Ag4TiTe3S (Cm)

Ag4TiTe3S was modelled from Ag4TiTe4 (I-42m; itself a constructed crystal) by replacing 25% of the Te by S in an ordered pattern.

Our DFT code relaxed the cell in HSE06, with our DFT code's soft PAW datasets, plane waves to 420 eV, Gaussian smearing of 0.02 eV, and energies, forces and stresses corrected to twice the k-points along each axis by r2SCAN's change. A copy was also relaxed with r2SCAN (our DFT code) and the machine-learned potential PET-OMat-S.

Computing times, on virtual CPUs of a shared AMD EPYC server
Method | k-points | One run
HSE06 (our DFT code) | 3×3×3 | 79 s on 2 CPUs
r2SCAN (our DFT code) | 6×6×6 | 3.8 min on 1 CPU
mBJ (VASP) | 6×6×6 | not given
TASK (VASP) | 6×6×6 | not given
PET-OMat-S | n/a | under 1 s on 1 CPU
One run is the wall time to compute the 9-atom cell from scratch, at fixed geometry with those k-points, plus any analysis of its bands, orbitals and charges, which differs between methods. Semilocal runs correct the energies, forces and stresses of HSE06 (our DFT code) for a coarse k-mesh, and a single run's time leaves them out.

Spin-orbit coupling is left out of the properties listed below, though the crystal holds Te. The formation energy's elemental references include the S8 molecule. The HSE06 k-mesh is coarse, which can put its gap about 0.05 eV off.

Band gap (eV): HSE06 gives 1.63, r2SCAN gives 1.15
Formation energy (eV/atom): HSE06 gives −0.436, r2SCAN gives −0.389, PET-OMat-S gives −0.334
Volume per atom (Å³): HSE06 gives 28.01, r2SCAN gives 27.49, PET-OMat-S gives 28.06
Bulk modulus (GPa): PET-OMat-S gives 35

In HSE06 the gap is indirect. Local-orbital PBEsol in the program SIESTA disagrees on the formation energy, giving −0.213 eV/atom.

At 0 K, HSE06 finds no imaginary vibration at the zone centre. Its HSE06 energy of mixing from Ag4TiTe4 and Ag4TiS4 in the I-42m structure is +5 meV/atom.

{"space_group": "Cm (No. 8)", "abc_angstrom": [8.94, 9.113, 7.559], "angles": [90, 125.04, 90], "sites": [["Ti", "2a", 0.0053, 0, 0.994], ["Ag", "4b", 0.2524, 0.2438, 0.9843], ["Ag", "2a", 0.769, 0, 0.4933], ["Ag", "2a", 0.2163, 0, 0.5202], ["S", "2a", 0.1127, 0, 0.7833], ["Te", "4b", 0.1273, 0.2366, 0.2476], ["Te", "2a", 0.6372, 0, 0.7453]]}